Relaxed structures from a DFT study of Re on Si's site in SiGe (F-43m)

They can include metastable forms and reference structures, such as a clean host or a free molecule. Learned potentials proposed many of the starting structures, and made any amorphous part.

A periodic cell (Ge108ReSi107, charge -1), relaxed in HSE06:
216
Lattice="-0.0001 0 -16.6403 16.6402 0 0.0001 0 -16.6402 0" pbc="T T T"
Ge 5.554 -16.636 -16.633
Ge 13.86 -13.871 -16.633
Ge 0.004 -11.086 -16.633
Ge 2.769 -2.78 -16.633
Si 1.387 -15.253 -15.26
Si 4.157 -12.483 -15.256
Si 9.707 -12.48 -15.254
Si 15.254 -12.48 -15.256
Si 6.932 -9.708 -15.255
Si 12.481 -9.707 -15.254
Si 4.16 -6.933 -15.254
Si 9.707 -6.933 -15.254
Si 15.254 -6.933 -15.254
Si 6.933 -4.159 -15.254
Si 12.482 -4.158 -15.255
Si 4.16 -1.386 -15.256
Si 9.707 -1.386 -15.254
Si 15.257 -1.384 -15.256
Si 6.939 -15.254 -15.248
Si 12.475 -15.253 -15.248
Si 1.387 -9.701 -15.248
Si 1.387 -4.165 -15.248
Ge 0.001 -13.868 -13.869
Ge 5.547 -13.866 -13.867
Ge 11.091 -13.867 -13.864
Ge 2.774 -11.094 -13.867
Ge 8.32 -11.094 -13.868
Ge 13.868 -11.094 -13.868
Ge 0 -8.317 -13.864
Ge 5.547 -8.321 -13.868
Ge 11.094 -8.32 -13.867
Ge 2.774 -5.549 -13.864
Ge 8.32 -5.546 -13.867
Ge 13.867 -5.546 -13.868
Ge -0.001 -2.773 -13.867
Ge 5.546 -2.772 -13.868
Ge 11.094 -2.773 -13.868
Ge 2.772 0.001 -13.869
Ge 8.323 0 -13.864
Ge 13.867 -0.001 -13.867
Si 4.16 -15.253 -12.48
Si 9.707 -15.253 -12.48
Si 15.254 -15.253 -12.48
Si 1.387 -12.481 -12.48
Si 6.933 -12.48 -12.48
Si 12.481 -12.48 -12.48
Si 4.16 -9.707 -12.48
Si 9.707 -9.707 -12.48
Si 15.254 -9.707 -12.48
Si 1.387 -6.933 -12.48
Si 6.933 -6.933 -12.48
Si 12.481 -6.933 -12.48
Si 4.16 -4.16 -12.48
Si 9.707 -4.159 -12.48
Si 15.254 -4.16 -12.48
Si 1.387 -1.386 -12.48
Si 6.933 -1.386 -12.48
Si 12.48 -1.386 -12.48
Ge 2.772 -13.868 -11.091
Ge 8.323 -13.867 -11.096
Ge 13.867 -13.866 -11.093
Ge -0.001 -11.094 -11.093
Ge 5.546 -11.094 -11.093
Ge 11.094 -11.094 -11.093
Ge 2.774 -8.317 -11.096
Ge 8.32 -8.32 -11.093
Ge 13.867 -8.321 -11.093
Ge 0 -5.549 -11.096
Ge 5.547 -5.546 -11.093
Ge 11.094 -5.546 -11.093
Ge 2.774 -2.773 -11.093
Ge 8.32 -2.773 -11.093
Ge 13.868 -2.772 -11.093
Ge 0.001 0.001 -11.091
Ge 5.547 -0.001 -11.093
Ge 11.091 0 -11.096
Si 1.387 -15.253 -9.701
Si 6.939 -15.253 -9.712
Si 12.475 -15.254 -9.712
Si 4.16 -12.48 -9.705
Si 9.707 -12.48 -9.707
Si 15.257 -12.483 -9.704
Si 1.387 -9.701 -9.712
Si 6.933 -9.707 -9.706
Si 12.482 -9.708 -9.705
Si 4.16 -6.933 -9.707
Si 9.707 -6.933 -9.706
Si 15.254 -6.933 -9.707
Si 1.387 -4.166 -9.713
Si 6.932 -4.158 -9.705
Si 12.481 -4.159 -9.706
Si 4.157 -1.384 -9.705
Si 9.707 -1.386 -9.707
Si 15.254 -1.386 -9.705
Ge 13.86 -16.636 -8.327
Ge -0.001 -13.866 -8.315
Ge 5.554 -13.871 -8.327
Ge 11.094 -13.866 -8.32
Ge 2.769 -11.086 -8.327
Ge 8.319 -11.094 -8.319
Ge 13.869 -11.095 -8.318
Ge -0.001 -8.32 -8.32
Ge 5.546 -8.321 -8.319
Ge 11.094 -8.321 -8.32
Ge 2.774 -5.546 -8.32
Ge 8.32 -5.546 -8.32
Ge 13.868 -5.546 -8.319
Ge 0.004 -2.781 -8.328
Ge 5.545 -2.771 -8.318
Ge 11.095 -2.772 -8.319
Ge 2.774 -0.001 -8.315
Ge 8.32 -0.001 -8.32
Si 9.707 -15.253 -6.933
Si 15.248 -15.259 -6.939
Si 4.166 -15.248 -6.939
Si 1.393 -12.475 -6.939
Si 6.932 -12.48 -6.933
Si 12.483 -12.483 -6.93
Si 4.16 -9.709 -6.933
Si 9.707 -9.707 -6.933
Si 15.257 -9.709 -6.93
Si 1.387 -6.933 -6.933
Si 6.933 -6.933 -6.933
Si 12.481 -6.933 -6.933
Si 4.157 -4.158 -6.931
Si 9.707 -4.16 -6.933
Si 15.254 -4.158 -6.933
Si 1.381 -1.392 -6.939
Si 6.931 -1.384 -6.931
Si 12.482 -1.386 -6.933
Ge 0.004 -16.637 -5.544
Ge 2.771 -13.87 -5.544
Ge 8.318 -13.868 -5.546
Ge 13.872 -13.866 -5.548
Ge -0.001 -11.099 -5.548
Ge 5.554 -11.086 -5.543
Ge 11.094 -11.094 -5.548
Ge 2.772 -8.322 -5.546
Ge 8.323 -8.317 -5.547
Ge 13.867 -8.32 -5.548
Ge 0.001 -5.544 -5.546
Ge 5.547 -5.546 -5.548
Ge 11.091 -5.549 -5.547
Ge 2.775 -2.768 -5.548
Ge 8.32 -2.773 -5.548
Ge 13.86 -2.78 -5.543
Ge 5.542 -0.001 -5.548
Ge 11.096 0.001 -5.545
Re 1.387 -15.253 -4.161
Si 6.927 -15.253 -4.16
Si 12.487 -15.253 -4.16
Si 4.166 -12.475 -4.166
Si 9.707 -12.481 -4.16
Si 15.248 -12.475 -4.154
Si 1.387 -9.713 -4.16
Si 6.939 -9.701 -4.16
Si 12.475 -9.701 -4.16
Si 4.16 -6.933 -4.16
Si 9.707 -6.933 -4.16
Si 15.254 -6.933 -4.16
Si 1.387 -4.154 -4.16
Si 6.939 -4.165 -4.16
Si 12.475 -4.165 -4.16
Si 4.165 -1.392 -4.154
Si 9.707 -1.386 -4.16
Si 15.248 -1.392 -4.166
Ge 2.77 -16.637 -2.777
Ge 0.004 -13.87 -2.777
Ge 5.542 -13.866 -2.772
Ge 11.096 -13.868 -2.775
Ge 2.774 -11.099 -2.772
Ge 8.32 -11.094 -2.773
Ge 13.86 -11.086 -2.778
Ge 0.001 -8.322 -2.775
Ge 5.547 -8.32 -2.773
Ge 11.091 -8.317 -2.773
Ge 2.772 -5.544 -2.775
Ge 8.323 -5.549 -2.773
Ge 13.867 -5.546 -2.773
Ge -0.001 -2.768 -2.773
Ge 5.554 -2.78 -2.778
Ge 11.094 -2.773 -2.773
Ge 8.318 0.001 -2.775
Ge 13.872 -0.001 -2.772
Si 4.166 -15.259 -1.381
Si 9.707 -15.253 -1.387
Si 15.249 -15.248 -1.381
Si 1.381 -12.475 -1.382
Si 6.931 -12.483 -1.39
Si 12.482 -12.48 -1.387
Si 4.157 -9.709 -1.39
Si 9.707 -9.707 -1.387
Si 15.254 -9.709 -1.387
Si 1.387 -6.933 -1.387
Si 6.933 -6.933 -1.387
Si 12.481 -6.933 -1.387
Si 4.16 -4.158 -1.387
Si 9.707 -4.16 -1.387
Si 15.257 -4.158 -1.39
Si 1.393 -1.392 -1.381
Si 6.932 -1.386 -1.387
Si 12.483 -1.384 -1.39
Ge 2.775 -13.866 -0.005
Ge 8.32 -13.866 0
Ge 5.545 -11.095 -0.002
Ge 11.095 -11.094 -0.001
Ge 2.774 -8.32 0
Ge 8.32 -8.321 0
Ge 13.868 -8.321 -0.001
Ge 0 -5.546 0
Ge 5.546 -5.546 -0.001
Ge 11.094 -5.546 0
Ge 8.32 -2.772 -0.001
Ge 13.869 -2.771 -0.002
Ge -0.001 -0.001 -0.005
Ge 11.094 -0.001 0
